Relaxed structures from a DFT study of Ruddlesden-Popper Sr2ZrO4; (001) film at -2% biaxial strain

They can include metastable forms, forms that only their symmetry keeps from distorting, and reference structures, such as a clean host or a free molecule. Many lattices were held, and may come from another functional. Learned potentials proposed many of the starting structures, and made any amorphous part.

A crystal, started in the Ruddlesden–Popper n = 1 structure (Sr2ZrO4), loosely relaxed in PBEsol while clamped as a (001) film:
{"group": "P2_1/c", "cell": {"a": 5.737, "b": 5.737, "c": 12.817, "beta": 90.25}, "sites": [["O", "4e", 0.0419, 0.0369, 0.1629], ["O", "4e", 0.2038, 0.7038, 0.0002], ["O", "4e", 0.2939, 0.2059, 0.9788], ["O", "4e", 0.4652, 0.0409, 0.6628], ["Sr", "4e", 0.0111, 0.0103, 0.6502], ["Sr", "4e", 0.4823, 0.019, 0.1512], ["Zr", "2a", 0, 0, 0], ["Zr", "2d", 0.5, 0, 0.5]]}

A crystal, started in the Ruddlesden–Popper n = 1 structure (Sr2ZrO4), loosely relaxed in PBEsol while clamped as a (001) film:
{"group": "P2_1/c", "cell": {"a": 6.99, "b": 5.737, "c": 5.737, "beta": 113.35}, "sites": [["O", "4e", 0.1752, 0.0538, 0.8585], ["O", "4e", 0.4664, 0.7042, 0.1878], ["Sr", "4e", 0.1988, 0.0123, 0.3308], ["Zr", "2b", 0.5, 0, 0]]}

A crystal, started in the Ruddlesden–Popper n = 1 structure (Sr2ZrO4), relaxed in PBEsol while clamped as a (001) film:
{"group": "Pbca", "cell": {"a": 5.737, "b": 5.737, "c": 12.81}, "sites": [["O", "8c", 0.0558, 0.0181, 0.1625], ["O", "8c", 0.2044, 0.2042, 0.4819], ["Sr", "8c", 0.0108, 0.0271, 0.6511], ["Zr", "4a", 0, 0, 0]]}

A crystal, started in the Ruddlesden–Popper n = 1 structure (Sr2ZrO4), relaxed in r2SCAN+rVV10 while clamped as a (001) film:
{"group": "Pbca", "cell": {"a": 5.738, "b": 5.738, "c": 12.916}, "sites": [["O", "8c", 0.0482, 0.0138, 0.1624], ["O", "8c", 0.2036, 0.2035, 0.4846], ["Sr", "8c", 0.0098, 0.0219, 0.6511], ["Zr", "4a", 0, 0, 0]]}

A crystal, started in the Ruddlesden–Popper n = 1 structure (Sr2ZrO4), relaxed in LDA while clamped as a (001) film:
{"group": "Pbca", "cell": {"a": 5.691, "b": 5.691, "c": 12.689}, "sites": [["O", "8c", 0.0578, 0.0191, 0.1629], ["O", "8c", 0.2033, 0.2031, 0.4812], ["Sr", "8c", 0.0103, 0.0288, 0.6513], ["Zr", "4a", 0, 0, 0]]}
